Relaxed surfaces of MgZnSn2As4 (I-4)

Miller indices refer to the conventional cell with roughly a = 6.0 Å, c = 12.1 Å. A slab's termination, or an adsorbate's site, needn't be the most stable one. Unless it was free, the lattice is the bulk crystal's, which may come from another functional.

A (110) slab (12 As, 3 Mg, 6 Sn and 3 Zn atoms), relaxed in r2SCAN+rVV10 with the first 8 atoms held:
24
Lattice="7.2628 0 0 -2.4009 6.8544 0 0 0 24.9287" pbc="T T F"
Zn 3.631 0 11.375
As 3.623 2.47 11.362
Sn -1.2 3.427 11.375
As -1.103 6.046 11.388
As 2.409 6.034 13.384
Mg 0 0 13.476
Sn 2.431 3.427 13.476
As -0.037 2.586 13.567
As 3.588 2.616 6.789
As -1.33 5.952 7.036
Sn 3.35 0.258 7.638
Zn 5.641 3.553 7.677
Mg 2.523 3.315 9.113
As 0.012 2.606 9.204
Sn 4.845 6.842 9.252
As 2.408 5.907 9.402
As 3.742 2.616 15.588
As -1.228 5.835 15.612
Sn 1.2 6.852 15.579
Zn -1.127 3.325 15.683
Sn 6.953 0.332 17.248
Mg 2.08 3.604 17.29
As -0.253 2.736 17.934
As 2.267 6.15 17.857

A (100) slab (16 As, 4 Mg, 8 Sn and 4 Zn atoms), relaxed in r2SCAN+rVV10:
32
Lattice="5.9423 0 0 0 11.8478 0 0 0 26.3154" pbc="T T F"
As 3.867 0.824 7.399
As 2.427 10.925 7.836
Sn 5.675 6.39 8.303
Mg 0.007 11.72 8.65
Sn 3.439 8.61 8.837
Zn 3.244 2.619 8.986
As 4.416 4.502 9.922
As 1.327 7.591 10.107
As 1.439 1.507 10.173
As 4.696 10.298 10.44
Mg 2.889 6.004 11.485
Sn 5.821 3.044 11.65
Sn 3.011 11.842 11.703
Zn 0.17 8.896 11.843
As 4.52 7.463 13.038
As 1.503 4.485 13.081
As 1.468 10.409 13.234
As 4.393 1.539 13.278
Zn 2.801 2.972 14.472
Sn 5.903 5.919 14.612
Sn 3.092 8.968 14.666
Mg 0.082 0.08 14.83
As 4.217 4.375 15.875
As 1.532 7.431 16.142
As 1.645 1.667 16.209
As 4.497 10.426 16.393
Zn 5.67 8.543 17.329
Sn 5.474 2.686 17.478
Mg 2.965 5.797 17.665
Sn 3.238 0.466 18.013
As 0.544 5.001 18.479
As 5.047 6.748 18.917

A (211) slab (16 As, 4 Mg, 8 Sn and 4 Zn atoms), relaxed in r2SCAN+rVV10 with the first 12 atoms held:
32
Lattice="7.2628 0 0 -0.03 11.1071 0 0 0 24.4181" pbc="T T F"
Zn 6.032 5.55 10.401
As 3.699 6.304 10.695
Mg 4.832 1.583 11.05
As 2.379 2.307 11.444
Sn 3.601 8.723 11.698
As 1.162 9.604 12.072
Sn 2.401 4.755 12.346
As 7.196 5.568 12.58
Zn 1.2 0.788 12.994
As 6.13 1.542 13.288
Mg 7.233 7.928 13.643
As 4.78 8.652 14.037
As 2.455 3.879 7.248
Sn 5.066 4.2 7.191
As 1.024 0.041 7.89
As 6.929 7.011 8.621
Mg 1.983 5.963 8.699
Zn 3.114 10.606 8.651
Sn 1.218 2.464 9.069
As 5.998 3.232 9.46
Sn 0.085 9.332 9.635
As 4.909 10.298 10.097
Sn 6.03 3.898 14.39
As 3.526 4.913 14.74
Sn 4.933 0.014 14.94
As 2.522 0.914 15.129
Zn 3.065 7.343 15.13
Mg 1.91 3.26 15.96
As 0.964 7.815 16.179
Sn 0.967 10.33 16.26
As 6.737 3.14 16.888
As 6.264 0.733 17.17

A (001) slab (24 As, 6 Mg, 12 Sn and 6 Zn atoms), relaxed in r2SCAN+rVV10 with the first 28 atoms held:
48
Lattice="5.9423 0 0 0 11.8845 0 0 0 32.0917" pbc="T T F"
Sn 0 0 11.557
Mg 2.971 2.971 11.557
Sn 0 5.942 11.557
Mg 2.971 8.913 11.557
As 4.512 1.559 13.084
As 1.43 4.383 13.084
As 4.512 7.501 13.084
As 1.43 10.325 13.084
Sn 2.971 0 14.519
Zn 0 2.971 14.519
Sn 2.971 5.942 14.519
Zn 0 8.913 14.519
As 1.412 1.541 15.955
As 4.53 4.401 15.955
As 1.412 7.483 15.955
As 4.53 10.343 15.955
Mg 0 0 17.481
Sn 2.971 2.971 17.481
Mg 0 5.942 17.481
Sn 2.971 8.913 17.481
As 4.401 1.412 19.008
As 1.541 4.53 19.008
As 4.401 7.354 19.008
As 1.541 10.473 19.008
Zn 2.971 0 20.443
Sn 0 2.971 20.443
Zn 2.971 5.942 20.443
Sn 0 8.913 20.443
As 3.818 2.063 7.072
As 2.066 3.871 7.064
Sn 5.906 2.982 8.476
Sn 5.233 8.264 8.648
Zn 3.287 0.496 8.844
Zn 2.531 5.456 8.832
As 1.502 7.398 9.942
As 4.44 10.466 9.908
As 4.445 4.541 10.032
As 1.437 1.471 10.059
As 1.505 1.462 21.867
As 4.517 10.507 21.865
As 4.466 4.572 21.953
As 1.581 7.439 21.975
Sn 0.82 5.214 23.105
Mg 3.247 2.678 23.311
Mg 2.687 9.433 23.271
Sn 0.012 0.069 23.555
As 3.891 0.895 25.082
As 2.058 11.136 25.103

A (102) slab (20 As, 5 Mg, 10 Sn and 5 Zn atoms), relaxed in r2SCAN+rVV10 with the first 8 atoms held:
40
Lattice="5.9423 0 0 0 16.7813 0 0 0 22.8663" pbc="T T F"
Sn 2.971 2.065 11.427
As 1.412 4.17 11.355
Sn 2.971 6.261 11.427
As 1.541 8.443 11.407
Zn 2.971 10.456 11.427
As 1.559 12.482 11.434
Mg 2.971 14.651 11.427
As 1.43 16.729 11.511
As 1.465 8.361 6.924
As 1.137 4.23 6.968
As 1.318 16.654 6.992
As 1.36 12.611 7.067
Mg 2.517 2.082 7.571
Sn 2.58 6.134 7.704
Zn 2.537 14.706 7.695
Sn 2.64 10.479 7.761
Mg 0.075 8.305 9.233
Sn 0.06 16.777 9.219
As 4.507 2.154 9.267
Zn 0.11 4.091 9.251
As 4.58 6.136 9.341
Sn 5.936 12.621 9.321
As 4.387 14.698 9.274
As 4.515 10.418 9.486
As 4.576 2.023 13.521
As 4.373 10.418 13.466
As 4.599 14.751 13.472
Zn 0.052 0.014 13.558
As 4.416 6.233 13.609
Sn 0.054 8.339 13.615
Sn 0 12.484 13.552
Mg 0.111 4.203 13.659
Sn 2.622 14.699 15.096
Sn 2.589 2.169 15.164
Zn 2.51 6.311 15.158
Mg 2.561 10.32 15.312
As 1.279 0.001 15.787
As 1.315 12.602 15.826
As 1.21 8.219 15.899
As 1.447 4.243 15.951

A (101) slab (24 As, 6 Mg, 12 Sn and 6 Zn atoms), relaxed in r2SCAN+rVV10 with the first 22 atoms held:
48
Lattice="7.2628 0 0 -2.4009 10.8446 0 0 0 30.2549" pbc="T T F"
As 3.534 3.219 11.837
As -1.298 8.641 11.837
Zn 1.2 2.718 12.472
Zn 3.631 8.14 12.472
As 0.037 4.807 13.09
As 2.468 10.229 13.09
Sn 4.832 4.346 13.8
Sn 0 9.768 13.8
As 1.209 1.167 14.393
As 3.64 6.589 14.393
Sn 6.032 0.552 15.127
Sn 1.2 5.974 15.127
As 4.854 2.769 15.878
As 0.022 8.191 15.878
Mg 2.401 2.18 16.455
Mg 4.832 7.602 16.455
As 1.103 4.309 17.148
As 3.534 9.731 17.148
Zn 6.032 3.808 17.783
Zn 1.2 9.23 17.783
As 2.438 0.474 18.402
As 4.869 5.896 18.402
As 2.441 4.101 7.683
As 5.366 8.152 7.998
Sn 2.519 8.277 8.099
Zn 3.191 1.945 8.237
Sn -0.117 3.416 8.22
As 5.828 5.935 9.037
As 1.41 10.704 9.119
Sn -1.121 10.175 9.734
Sn 3.491 5.048 9.918
As 0.144 1.719 10.405
As 2.355 7.269 10.575
Mg 4.966 1.109 11.111
Mg -0.022 6.534 11.135
Sn 7.239 0.003 19.08
Sn 2.42 5.442 19.115
As 6.113 2.253 19.754
As 1.109 7.63 19.801
Sn 3.625 1.663 20.475
Sn -1.354 6.828 20.55
As 4.771 9.169 21.15
As 2.73 4.037 21.348
Mg -0.128 3.79 21.584
Mg 2.221 9.134 21.59
Zn -0.703 10.268 22.15
As 4.98 5.145 22.375
As 3.681 0.375 22.783

A (121) slab (16 As, 4 Mg, 8 Sn and 4 Zn atoms), relaxed in r2SCAN+rVV10 with the first 12 atoms held:
32
Lattice="7.2628 0 0 0.03 11.1071 0 0 0 24.4465" pbc="T T F"
As 5.965 1.539 10.486
Zn 3.631 0.795 10.804
As 4.884 5.556 11.227
Mg 2.431 4.762 11.452
As 3.67 9.621 11.75
Sn 1.23 8.729 12.1
As 2.468 2.333 12.346
Sn 7.263 1.59 12.749
As 1.133 6.301 13.079
Zn 6.062 5.557 13.397
As 0.052 10.318 13.82
Mg 4.862 9.524 14.045
As 4.587 4.828 7.3
As 3.865 7.181 7.696
Sn 2.685 3.199 8.121
As 2.905 0.714 8.34
Zn 1.663 7.111 8.708
Mg 0.548 0.198 9.23
As 1.05 4.831 9.167
Sn 5.902 3.987 9.513
As 0.132 8.746 9.68
Sn 4.87 7.87 10.079
As 5.932 3.242 14.268
Sn 3.528 2.218 14.781
As 4.959 7.047 14.962
Sn 2.442 6.423 15.382
Zn 1.763 9.975 15.616
As 3.852 11.053 15.962
Mg 0.345 3.53 16.093
As 2.735 4.042 16.562
As 1.298 8.058 17.069
Sn 5.9 8.173 17.153

A (103) slab (32 As, 8 Mg, 16 Sn and 8 Zn atoms), relaxed in r2SCAN+rVV10 with the first 22 atoms held:
64
Lattice="5.9423 0 0 0 21.4048 0 0 0 27.4764" pbc="T T F"
Zn 2.971 8.197 11.751
Zn 0 18.9 11.751
As 1.559 10.183 12.155
As 4.53 20.885 12.155
Mg 0 1.609 12.573
Mg 2.971 12.311 12.573
As 4.401 3.63 13.063
As 1.43 14.332 13.063
Sn 0 5.723 13.396
Sn 2.971 16.425 13.396
As 4.383 7.801 13.738
As 1.412 18.503 13.738
Sn 0 9.837 14.218
Sn 2.971 20.539 14.218
As 1.541 1.278 14.626
As 4.512 11.98 14.626
Zn 2.971 3.248 15.04
Zn 0 13.951 15.04
As 1.559 5.234 15.444
As 4.53 15.936 15.444
Mg 2.971 7.362 15.863
Mg 0 18.065 15.863
As 2.23 6.351 7.482
As 4.255 0.262 7.89
As 1.452 11.005 7.91
Sn 2.732 8.753 8.298
As 3.936 4.854 8.409
Sn 5.142 19.188 8.405
As 1.323 15.04 8.544
Zn 2.579 12.988 8.89
Zn 5.892 1.519 8.957
Mg 0.053 6.358 9.082
Mg 2.807 16.946 9.391
As 1.446 19.211 9.716
As 4.667 8.49 9.927
Sn 0.021 10.727 10.103
Sn 2.908 21.356 10.14
As 4.418 12.782 10.468
As 1.528 2.143 10.559
Sn 3.087 4.337 10.846
Sn 0.119 14.81 10.817
As 1.43 6.272 11.314
As 4.534 16.913 11.323
As 4.397 20.089 16.298
As 1.437 9.409 16.374
Sn 5.939 0.732 16.658
Sn 3.04 11.488 16.78
As 4.314 2.77 17.081
As 1.429 13.564 17.051
Sn 5.879 4.877 17.534
Sn 3.018 15.57 17.54
As 1.826 17.871 17.783
As 4.499 7.071 18.023
Zn 5.527 9.357 17.972
Zn 3.116 19.943 18.358
Mg 2.433 2.444 18.915
Mg 5.563 13.233 18.863
As 1.167 21.394 18.926
As 4.187 11.034 19.048
Sn 5.751 17.68 19.34
Sn 2.232 7.017 19.374
As 1.27 4.549 19.735
As 4.41 15.48 19.787
As 5.201 20.139 20.014

A (116) slab (24 As, 6 Mg, 12 Sn and 6 Zn atoms), relaxed in r2SCAN+rVV10 with the first 16 atoms held:
48
Lattice="8.4036 0 0 0 13.928 0 0 0 23.7491" pbc="T T F"
Sn 0 2.52 10.734
Mg 4.202 2.52 10.734
Sn 2.101 9.484 10.734
Zn 6.303 9.484 10.734
As 2.088 12.078 11.101
As 0.091 5.082 11.217
As 4.111 5.059 11.228
As 6.316 11.913 11.179
Zn 2.101 5.681 12.521
Sn 6.303 5.681 12.521
Mg 0 12.645 12.521
Sn 4.202 12.645 12.521
As 6.29 8.275 12.888
As 4.293 1.279 13.004
As 8.312 1.256 13.015
As 2.114 8.11 12.966
As 6.287 5.86 7.297
As 4.153 13.067 7.309
As 2.117 5.776 7.442
Sn 1.126 3.43 7.502
As 0.015 12.955 7.455
Sn 0.904 10.594 7.573
Mg 3.806 10.595 7.656
Zn 6.711 3.634 7.84
Mg 8.339 6.392 8.84
Sn 6.216 13.191 8.829
Zn 2.194 13.28 8.815
Sn 4.254 6.201 8.85
As 2.117 1.794 9.373
As 6.273 1.866 9.388
As 4.307 8.802 9.446
As 8.302 8.973 9.402
Zn 6.322 1.666 14.342
Sn 2.053 1.852 14.364
Sn 8.335 8.63 14.384
Mg 4.257 8.827 14.407
As 6.411 4.114 14.713
As 2.129 4.528 14.779
As 0.189 11.23 14.761
As 4.136 11.485 14.945
Sn 4.414 5.395 15.661
Sn 6.508 12.424 15.656
Zn 2.031 12.555 15.661
Mg 8.325 5.398 15.85
As 7.208 0.775 16.582
As 1.293 0.698 16.653
As 5.119 7.636 16.705
As 7.556 7.683 16.77

A (101) slab (24 As, 6 Mg, 12 Sn and 6 Zn atoms), relaxed in r2SCAN+rVV10 with the first 24 atoms held:
48
Lattice="7.2628 0 0 -2.4009 10.8446 0 0 0 30.8897" pbc="T T F"
Mg 4.832 1.09 11.779
Mg 0 6.512 11.779
As 3.534 3.219 12.472
As -1.298 8.641 12.472
Zn 1.2 2.718 13.106
Zn 3.631 8.14 13.106
As 0.037 4.807 13.725
As 2.468 10.229 13.725
Sn 4.832 4.346 14.434
Sn 0 9.768 14.434
As 1.209 1.167 15.028
As 3.64 6.589 15.028
Sn 6.032 0.552 15.762
Sn 1.2 5.974 15.762
As 4.854 2.769 16.512
As 0.022 8.191 16.512
Mg 2.401 2.18 17.09
Mg 4.832 7.602 17.09
As 1.103 4.309 17.783
As 3.534 9.731 17.783
Zn 6.032 3.808 18.418
Zn 1.2 9.23 18.418
As 2.438 0.474 19.037
As 4.869 5.896 19.037
As 1.475 6.869 7.453
As 2.239 4.635 8.168
Zn -0.742 7.347 8.331
As 5.053 9.27 8.253
Sn 2.627 8.615 9.147
As 3.802 0.079 9.525
Sn 0.275 3.557 9.536
As 5.887 5.472 9.742
Sn -0.963 10.231 10.356
Sn 3.471 4.987 10.559
As 0.115 1.581 11.167
As 2.426 7.2 11.311
Sn 0.003 0.011 19.762
Sn 2.413 5.389 19.752
As 5.989 2.238 20.317
As 1.129 7.628 20.367
Sn -1.363 7.13 21.14
Sn 3.687 1.237 21.229
As 2.404 3.576 21.77
Mg 2.397 9.335 21.802
As 4.963 9.448 21.974
Mg -0.164 3.744 22.091
Zn 4.151 4.738 22.772
As -1.153 5.758 23.381
